Relaxed crystal structures

Zn2GeSiN4 (Pmn21), relaxed in HSE06:
{"group": "Pmn2_1", "cell": {"a": 6.079, "b": 5.552, "c": 5.112}, "sites": [["Zn", "4b", 0.2496, 0.166, 0], ["Ge", "2a", 0, 0.3471, 0.5008], ["Si", "2a", 0, 0.6603, 0.0006], ["N", "2a", 0, 0.3733, 0.863], ["N", "2a", 0, 0.6445, 0.3406], ["N", "4b", 0.2405, 0.8133, 0.9001]]}

PbZn2SiN4 (Pmn21), relaxed in HSE06:
{"group": "Pmn2_1", "cell": {"a": 6.457, "b": 5.672, "c": 5.323}, "sites": [["Zn", "4b", 0.2483, 0.1652, 0], ["Pb", "2a", 0, 0.3473, 0.5013], ["Si", "2a", 0, 0.6765, 0.0022], ["N", "2a", 0, 0.3786, 0.9088], ["N", "2a", 0, 0.6898, 0.3299], ["N", "4b", 0.2168, 0.8262, 0.8833]]}

PbZn2SnN4 (Pmn21), relaxed in HSE06:
{"group": "Pmn2_1", "cell": {"a": 6.851, "b": 5.886, "c": 5.536}, "sites": [["Zn", "4b", 0.2497, 0.1678, 0], ["Pb", "2a", 0, 0.3281, 0.5017], ["Sn", "2a", 0, 0.6753, 0.0024], ["N", "2a", 0, 0.3381, 0.8948], ["N", "2a", 0, 0.678, 0.3754], ["N", "4b", 0.2417, 0.8421, 0.8715]]}
